Relaxed point defects in La3ScO6 (R-3)

Each is one defect in a periodic cell, named by the atoms that it adds and removes. Nearby atoms may have rearranged, and its site needn't be the most stable one. Unless it was free, the lattice is the bulk crystal's, which may come from another functional.

One interstitial Mg atom (La18MgO36Sc6, charge +2), loosely relaxed in r2SCAN:
61
Lattice="5.0038 -8.6668 0 -5.0038 -8.6668 0 0 0 -11.4247" pbc="T T T"
Sc -5.003 -8.667 -11.273
O -1.236 -12.942 -10.692
O 1.818 -11.933 -10.693
O -0.578 -9.795 -10.694
La 1.04 -8.044 -9.984
La -2.486 -5.543 -9.982
La 1.443 -3.745 -9.983
O 3.435 -8.419 -9.735
O -4.005 -7.434 -9.723
O 0.571 -1.482 -9.732
Sc 0.001 -11.558 -9.608
La -1.009 -14.756 -9.176
La 3.272 -10.826 -9.175
La -2.261 -9.09 -9.175
O -0.948 -7.147 -8.968
O 1.66 -5.912 -8.96
O -0.713 -4.273 -8.963
O 0.728 -13.263 -8.49
O -1.844 -11.338 -8.487
O 1.111 -10.073 -8.487
Mg -5.001 -8.665 -8.178
Sc -0.001 -5.78 -7.633
O -0.619 -15.727 -6.954
O 3.924 -10.003 -6.957
O -3.304 -8.934 -6.955
O 0.645 -7.349 -6.327
O -1.686 -5.557 -6.334
O 1.035 -4.435 -6.326
La 0.941 -13.89 -6.206
La -2.495 -11.202 -6.205
La 1.552 -9.575 -6.204
Sc -0.001 -0.002 -5.489
La -1.533 -7.739 -5.295
La 2.464 -6.128 -5.294
La -0.933 -3.479 -5.292
O -1.044 -12.911 -5.206
O 1.696 -11.783 -5.2
O -0.651 -9.978 -5.205
O 3.144 -8.395 -4.597
O -3.837 -7.194 -4.597
O 0.69 -1.751 -4.598
Sc 0.001 -11.557 -3.892
O -1.187 -7.276 -3.011
O 1.891 -6.06 -3.012
O -0.699 -4.002 -3.01
O 0.622 -13.157 -2.579
O -1.7 -11.296 -2.586
O 1.077 -10.219 -2.58
La 2.56 -8.313 -2.302
La -3.476 -6.727 -2.302
La 0.919 -2.288 -2.3
Sc 0 -5.779 -1.94
La -1.555 -13.479 -1.53
La 2.446 -11.944 -1.529
La -0.889 -9.253 -1.53
O -0.631 -15.745 -1.08
O 3.947 -10.008 -1.081
O -3.308 -8.91 -1.073
O 0.756 -7.533 -0.856
O -1.896 -5.558 -0.854
O 1.14 -4.246 -0.855

One interstitial Mg atom (La18MgO36Sc6), relaxed in r2SCAN:
61
Lattice="5.0038 -8.6668 0 -5.0038 -8.6668 0 0 0 -11.4247" pbc="T T T"
O -1.143 -13.026 -10.603
O 1.904 -11.85 -10.585
O -0.753 -9.807 -10.576
O 0.691 -1.599 -10.548
O 3.296 -8.337 -10.213
O -3.98 -7.347 -10.098
La 1.61 -3.763 -9.961
La 0.844 -8.033 -9.928
La -2.469 -5.463 -9.897
Sc 0.003 -11.538 -9.499
La 3.405 -10.51 -9.376
La -0.948 -15.003 -9.088
La -2.663 -9.141 -9.004
O 1.657 -5.979 -8.882
O -1.096 -7.118 -8.842
O -0.637 -4.144 -8.796
O 1.244 -9.994 -8.517
O 0.732 -13.353 -8.435
O -1.62 -11.304 -8.291
Sc -0.029 -5.81 -7.573
Mg 0.206 -2.837 -7.489
O -0.685 -15.63 -6.807
O 3.74 -10.445 -6.76
O -2.985 -8.828 -6.634
O 0.689 -7.348 -6.313
O 0.941 -4.325 -6.335
La 0.937 -13.893 -6.157
La 1.589 -9.645 -6.193
O -1.67 -5.543 -6.21
La -2.325 -11.157 -6.03
Sc -4.916 -8.667 -5.639
La 2.485 -6.148 -5.292
La -1.463 -7.731 -5.223
O -1.008 -12.946 -5.06
O 1.673 -11.832 -5.03
O -0.524 -9.95 -5.042
La -1.028 -3.562 -4.994
O 3.126 -8.417 -4.666
O -3.858 -7.172 -4.612
O 0.679 -1.782 -4.586
Sc 0.033 -11.55 -3.751
O 1.845 -6.041 -3.017
O -1.151 -7.234 -2.934
O -0.724 -4.02 -2.801
O -1.709 -11.309 -2.509
O 0.64 -13.097 -2.447
O 1.027 -10.22 -2.438
La 2.507 -8.312 -2.36
La -3.445 -6.656 -2.354
La 0.92 -2.282 -2.216
Sc 0 -5.799 -1.817
La -1.551 -13.52 -1.49
O -0.64 -15.72 -1.398
La 2.443 -11.903 -1.409
La -0.954 -9.24 -1.434
O -3.324 -8.818 -1.417
O 3.886 -9.967 -1.318
O 0.7 -7.544 -0.799
O 1.196 -4.322 -0.788
O -1.869 -5.53 -0.745
Sc 0.03 -17.247 -0.08

One interstitial Mg atom (La18MgO36Sc6, charge -2), relaxed in r2SCAN:
61
Lattice="5.0038 -8.6668 0 -5.0038 -8.6668 0 0 0 -11.4247" pbc="T T T"
Sc -4.966 -8.702 -11.177
O -1.236 -12.898 -10.772
O 1.812 -11.975 -10.701
O -0.533 -9.806 -10.724
La 1.481 -3.758 -10.051
La 1.067 -8.062 -10.016
La -2.468 -5.574 -10.019
Sc 0.009 -11.581 -9.651
O 0.608 -1.534 -9.669
O 3.45 -8.469 -9.616
O -3.968 -7.475 -9.579
La -0.961 -14.805 -9.349
La 3.31 -10.835 -9.216
La -2.258 -9.104 -9.195
O -0.686 -4.305 -9.062
O -0.907 -7.162 -9.03
O 1.702 -5.912 -9.025
O 0.707 -13.294 -8.547
O -1.813 -11.345 -8.514
O 1.12 -10.11 -8.549
Mg -4.991 -8.668 -7.922
Sc 0.032 -5.772 -7.675
O 3.878 -10.149 -6.982
O -3.184 -8.949 -6.953
O -0.67 -15.693 -6.904
O -1.672 -5.52 -6.452
O 0.657 -7.351 -6.436
O 1.031 -4.431 -6.39
La 1.538 -9.602 -6.255
La 0.891 -13.916 -6.217
La -2.51 -11.196 -6.211
La -1.491 -7.713 -5.301
La 2.482 -6.161 -5.262
La -0.941 -3.464 -5.327
O -1.062 -12.865 -5.197
O 1.678 -11.802 -5.219
O -0.652 -9.968 -5.226
Sc -0.035 -17.236 -5.058
O 2.905 -8.547 -4.686
O -3.608 -7.041 -4.741
O 0.716 -1.851 -4.668
Sc -0.002 -11.522 -3.898
O 1.697 -6.034 -3.077
O -1.238 -7.285 -2.993
O -0.748 -3.921 -3.009
O 0.595 -13.094 -2.588
O -1.726 -11.236 -2.62
O 1.09 -10.197 -2.609
La -3.667 -6.811 -2.363
La 2.758 -8.264 -2.329
La 0.879 -2.156 -2.342
Sc -0.039 -5.756 -1.926
La -1.588 -13.515 -1.673
La 2.416 -11.947 -1.544
La -0.857 -9.195 -1.55
O 3.909 -10.054 -0.873
O 1.112 -4.254 -0.87
O -3.214 -8.911 -0.84
O 0.73 -7.47 -0.811
O -1.919 -5.531 -0.837
O -0.653 -15.649 -0.642

One interstitial Mg atom (La18MgO36Sc6, charge -1, atomic moments summing to 0.5 μB), loosely relaxed in r2SCAN:
61
Lattice="5.0038 -8.6668 0 -5.0038 -8.6668 0 0 0 -11.4247" pbc="T T T"
Sc -4.981 -8.692 -11.184
O -1.242 -12.908 -10.755
O 1.818 -11.964 -10.699
O -0.539 -9.798 -10.718
La 1.067 -8.061 -10.017
La -2.476 -5.569 -10.019
La 1.465 -3.752 -10.042
O 0.598 -1.522 -9.67
Sc 0.007 -11.571 -9.647
O 3.445 -8.458 -9.617
O -3.98 -7.461 -9.597
La -0.98 -14.793 -9.301
La 3.303 -10.832 -9.198
La -2.263 -9.1 -9.195
O -0.915 -7.162 -9.026
O 1.686 -5.915 -9.026
O -0.695 -4.301 -9.041
O 0.71 -13.282 -8.542
O -1.822 -11.347 -8.518
O 1.115 -10.101 -8.53
Mg -4.997 -8.658 -7.938
Sc 0.025 -5.782 -7.676
O 3.888 -10.121 -6.953
O -0.665 -15.671 -6.919
O -3.201 -8.943 -6.94
O 0.646 -7.348 -6.407
O -1.671 -5.532 -6.43
O 1.042 -4.446 -6.39
La 0.916 -13.896 -6.237
La -2.495 -11.205 -6.227
La 1.547 -9.592 -6.242
La -1.51 -7.718 -5.313
La 2.477 -6.149 -5.287
La -0.932 -3.476 -5.327
O -1.048 -12.879 -5.203
O 1.687 -11.793 -5.214
O -0.649 -9.97 -5.221
Sc -0.009 -17.297 -5.122
O 2.949 -8.475 -4.695
O -3.676 -7.054 -4.73
O 0.749 -1.875 -4.683
Sc 0.004 -11.531 -3.894
O 1.746 -6.055 -3.062
O -1.248 -7.288 -3.011
O -0.732 -3.935 -3.018
O 0.593 -13.105 -2.574
O -1.71 -11.235 -2.606
O 1.105 -10.202 -2.596
La -3.641 -6.8 -2.363
La 2.721 -8.298 -2.338
La 0.884 -2.158 -2.345
Sc -0.031 -5.765 -1.933
La -1.603 -13.496 -1.629
La 2.433 -11.959 -1.539
La -0.857 -9.201 -1.546
O 3.913 -10.051 -0.89
O -3.233 -8.902 -0.866
O 1.106 -4.261 -0.863
O 0.738 -7.483 -0.826
O -1.909 -5.544 -0.837
O -0.675 -15.663 -0.704

One interstitial Mg atom (La18MgO36Sc6, charge +1, atomic moments summing to 0.5 μB), relaxed in r2SCAN:
61
Lattice="5.0038 -8.6668 0 -5.0038 -8.6668 0 0 0 -11.4247" pbc="T T T"
Sc -5.002 -8.667 -11.235
O -1.244 -12.932 -10.7
O 1.813 -11.945 -10.7
O -0.567 -9.794 -10.7
La 1.045 -8.05 -10.004
La -2.493 -5.548 -10.003
La 1.443 -3.737 -10.003
O 3.433 -8.42 -9.692
O -4.006 -7.431 -9.679
O 0.572 -1.482 -9.686
Sc 0.001 -11.559 -9.619
La -1.008 -14.765 -9.184
La 3.28 -10.821 -9.187
La -2.272 -9.087 -9.187
O -0.944 -7.149 -9.002
O 1.656 -5.907 -8.997
O -0.717 -4.279 -8.999
O 0.721 -13.261 -8.505
O -1.838 -11.332 -8.504
O 1.115 -10.081 -8.502
Mg -5 -8.665 -8.079
Sc -0.001 -5.78 -7.664
O -0.643 -15.7 -6.931
O 3.911 -10.038 -6.932
O -3.269 -8.927 -6.927
O 0.635 -7.347 -6.369
O -1.68 -5.548 -6.376
O 1.039 -4.444 -6.372
La 0.938 -13.885 -6.216
La -2.488 -11.205 -6.216
La 1.551 -9.58 -6.214
La -1.528 -7.73 -5.315
La 2.454 -6.129 -5.315
La -0.925 -3.486 -5.314
Sc 0.001 -0.003 -5.332
O -1.045 -12.909 -5.198
O 1.696 -11.785 -5.194
O -0.647 -9.977 -5.199
O 3.043 -8.387 -4.658
O -3.783 -7.106 -4.656
O 0.741 -1.844 -4.659
Sc 0 -11.556 -3.887
O -1.204 -7.284 -3.019
O 1.903 -6.07 -3.02
O -0.698 -3.986 -3.019
O 0.6 -13.17 -2.575
O -1.7 -11.268 -2.582
O 1.099 -10.228 -2.579
La 2.636 -8.336 -2.328
La -3.533 -6.781 -2.327
La 0.898 -2.212 -2.329
Sc 0.001 -5.778 -1.946
La -1.58 -13.467 -1.535
La 2.447 -11.971 -1.534
La -0.866 -9.235 -1.533
O -0.651 -15.717 -0.98
O 3.931 -10.042 -0.972
O -3.271 -8.909 -0.965
O 0.771 -7.524 -0.861
O -1.895 -5.572 -0.862
O 1.125 -4.243 -0.86
